Relaxed surfaces of BSBr (Pca21)

Miller indices refer to the conventional cell with roughly a = 5.5 Å, b = 8.2 Å, c = 5.2 Å. A slab's termination, or an adsorbate's site, needn't be the most stable one. Unless it was free, the lattice is the bulk crystal's, which may come from another functional.

A (010) slab (8 B, 8 Br and 8 S atoms), relaxed in r2SCAN+rVV10:
24
Lattice="5.2392 0 0 0 5.5926 0 0 0 27.0863" pbc="T T F"
Br 2.128 0.113 6.938
Br 4.748 2.683 6.938
B 5.234 3.301 8.747
B 2.615 5.088 8.747
S 1.966 3.26 8.848
S 4.585 5.129 8.848
S 1.966 0.463 10.289
S 4.586 2.333 10.289
B 5.234 0.504 10.389
B 2.614 2.292 10.389
Br 2.124 2.909 12.197
Br 4.743 5.48 12.197
Br 2.124 0.113 14.89
Br 4.743 2.683 14.89
B 5.234 3.301 16.698
B 2.614 5.088 16.698
S 1.966 3.26 16.798
S 4.586 5.129 16.798
S 1.966 0.464 18.238
S 4.585 2.333 18.238
B 5.234 0.504 18.339
B 2.615 2.292 18.339
Br 2.128 2.909 20.148
Br 4.748 5.48 20.148

A (010) slab (8 B, 8 Br and 8 S atoms), relaxed in r2SCAN+rVV10:
24
Lattice="5.2392 0 0 0 5.5926 0 0 0 28.3242" pbc="T T F"
S 1.747 0.626 6.452
S 4.366 2.17 6.452
B 0.116 0.94 7.265
B 2.736 1.856 7.265
Br 2.185 2.869 8.784
Br 4.804 5.52 8.784
Br 2.136 0.112 11.534
Br 4.755 2.684 11.534
B 0.007 3.302 13.343
B 2.627 5.087 13.343
S 1.978 3.259 13.441
S 4.598 5.13 13.441
S 1.978 0.463 14.883
S 4.598 2.334 14.883
B 0.007 0.505 14.982
B 2.627 2.291 14.982
Br 2.136 2.909 16.79
Br 4.755 5.48 16.79
Br 2.185 0.073 19.54
Br 4.804 2.723 19.54
B 0.116 3.737 21.059
B 2.736 4.652 21.059
S 1.747 3.423 21.872
S 4.366 4.966 21.872

A (100) slab (8 B, 8 Br and 8 S atoms), relaxed in r2SCAN+rVV10:
24
Lattice="5.2392 0 0 0 7.9337 0 0 0 23.2985" pbc="T T F"
Br 2.049 5.32 6.941
S 4.542 7.17 6.971
Br 4.793 2.528 7.179
B 2.816 7.009 7.315
S 1.941 0.614 7.923
B 5.175 0.721 7.939
B 2.617 0.881 9.749
S 4.575 0.801 9.791
Br 4.745 5.381 10.086
Br 2.109 2.697 10.301
B 5.213 7.189 10.744
S 1.95 7.278 10.728
B 2.594 7.189 12.554
S 4.57 7.278 12.571
Br 4.728 2.697 12.998
Br 2.125 5.381 13.213
S 1.956 0.801 13.508
B 5.237 0.881 13.55
S 4.561 0.614 15.375
B 2.555 0.721 15.359
B 0.196 7.009 15.983
Br 2.173 2.528 16.119
S 1.923 7.17 16.328
Br 4.669 5.32 16.358

A (120) slab (16 B, 16 Br and 16 S atoms), relaxed in r2SCAN+rVV10 with the first 25 atoms held:
48
Lattice="5.2392 0 0 0 13.7132 0 0 0 29.5088" pbc="T T F"
S 4.587 0.012 11.405
Br 4.743 3.679 11.671
Br 2.123 9.978 12.852
S 1.967 13.645 13.118
B 5.235 13.623 13.222
Br 2.123 6.146 13.421
B 5.235 3.138 13.503
S 1.967 3.048 13.559
S 4.587 1.457 14.2
B 2.616 1.367 14.256
Br 4.743 12.072 14.338
B 2.616 4.596 14.537
S 4.587 4.573 14.641
Br 4.743 8.24 14.907
Br 2.123 0.826 16.088
S 1.967 4.493 16.354
B 5.235 4.471 16.458
B 5.235 7.7 16.739
Br 2.123 10.708 16.657
S 1.967 7.609 16.794
S 4.587 6.019 17.436
B 2.616 5.928 17.491
Br 4.743 2.921 17.573
B 2.616 9.157 17.772
S 4.587 9.135 17.876
Br 2.062 10.035 6.533
S 4.56 9.157 8.129
B 2.83 9.494 8.182
Br 4.765 12.752 8.421
S 1.956 9.169 9.798
B 5.189 9.119 9.901
Br 2.131 1.588 10.178
S 1.97 12.204 10.339
B 5.232 12.272 10.285
Br 4.81 7.474 10.955
B 2.638 10.529 11.043
S 4.594 10.606 11.007
B 2.617 0.043 11.303
Br 4.677 13.24 18.373
Br 2.129 5.391 19.325
S 1.976 9.051 19.591
B 0.219 12.03 19.6
B 0.017 9.035 19.697
S 1.941 12.25 19.923
S 4.584 10.674 20.54
B 2.575 10.609 20.602
Br 4.755 7.533 20.858
Br 2.195 10.209 22.511

A (210) slab (20 B, 20 Br and 20 S atoms), relaxed in r2SCAN+rVV10:
60
Lattice="5.2392 0 0 0 16.8241 0 0 0 26.4106" pbc="T T F"
Br 2.042 4.076 6.456
Br 4.81 12.501 6.852
S 4.536 2.41 7.216
B 2.807 2.659 7.461
S 4.554 9.332 7.751
B 2.826 9.296 8.113
S 1.952 10.944 8.189
B 5.185 11.056 8.168
Br 2.059 7.569 8.28
Br 4.786 16.217 8.529
B 5.164 1.342 8.632
S 1.932 1.445 8.576
Br 4.738 5.16 9.529
Br 2.121 13.704 9.716
B 2.63 11.812 9.816
S 4.587 11.746 9.89
B 2.611 1.814 10.383
S 4.568 1.909 10.4
S 1.943 3.589 10.787
B 5.206 3.687 10.773
Br 4.761 8.681 11.274
B 5.223 10.607 11.306
S 1.962 10.696 11.256
Br 2.1 0.292 11.513
Br 4.735 14.553 12.209
Br 2.102 6.225 12.427
S 4.565 4.247 12.517
B 2.593 4.316 12.463
B 2.611 11.201 13.01
S 4.582 11.282 13.01
S 1.962 12.978 13.4
B 5.231 13.059 13.401
B 5.213 3.12 13.948
S 1.945 3.189 13.893
Br 4.721 1.211 13.984
Br 2.115 9.708 14.201
Br 4.72 7.144 14.898
B 2.604 13.653 15.105
Br 2.141 15.579 15.137
S 4.581 13.564 15.155
B 2.587 3.75 15.638
S 4.563 3.847 15.624
S 1.948 5.528 16.01
B 5.231 5.622 16.028
S 1.967 12.514 16.52
B 0.01 12.448 16.594
Br 4.741 10.556 16.694
Br 2.118 2.276 16.882
S 4.552 5.991 17.834
B 2.544 6.094 17.779
Br 2.167 8.043 17.881
Br 4.679 16.691 18.131
B 2.565 13.204 18.243
S 4.571 13.317 18.222
B 0.207 14.964 18.297
S 1.934 14.929 18.66
B 0.187 4.777 18.95
S 1.917 5.026 19.194
Br 2.191 11.759 19.559
Br 4.661 3.36 19.954

A (110) slab (12 B, 12 Br and 12 S atoms), relaxed in r2SCAN+rVV10 with the first 16 atoms held:
36
Lattice="5.2392 0 0 0 9.7067 0 0 0 28.354" pbc="T T F"
Br 2.123 8.657 11.521
B 2.616 6.823 12.056
S 4.587 6.768 12.147
Br 2.123 2.753 12.262
Br 4.743 0.43 13.62
S 1.967 6.121 13.735
B 5.235 6.066 13.826
Br 4.743 4.232 14.361
S 1.967 8.912 15.189
B 5.235 9.016 15.167
B 2.616 7.095 15.286
S 4.587 7.199 15.264
Br 2.123 2.172 16.092
B 2.616 0.339 16.627
S 4.587 0.283 16.718
Br 2.123 5.975 16.833
Br 2.064 4.939 6.34
S 4.561 3.557 7.535
B 2.831 3.861 7.7
Br 4.767 6.856 9.014
S 1.957 3.006 9.11
B 5.19 2.927 9.191
Br 4.812 1.024 9.637
S 1.969 5.686 10.631
B 5.232 5.772 10.607
B 2.638 3.873 10.738
S 4.593 3.96 10.73
S 1.978 9.354 18.312
B 0.02 9.314 18.408
Br 4.682 4.019 18.536
Br 4.758 7.518 19.023
B 0.224 2.471 19.292
S 4.589 0.882 19.735
S 1.947 2.568 19.672
B 2.579 0.796 19.774
Br 2.2 9.5 21.448
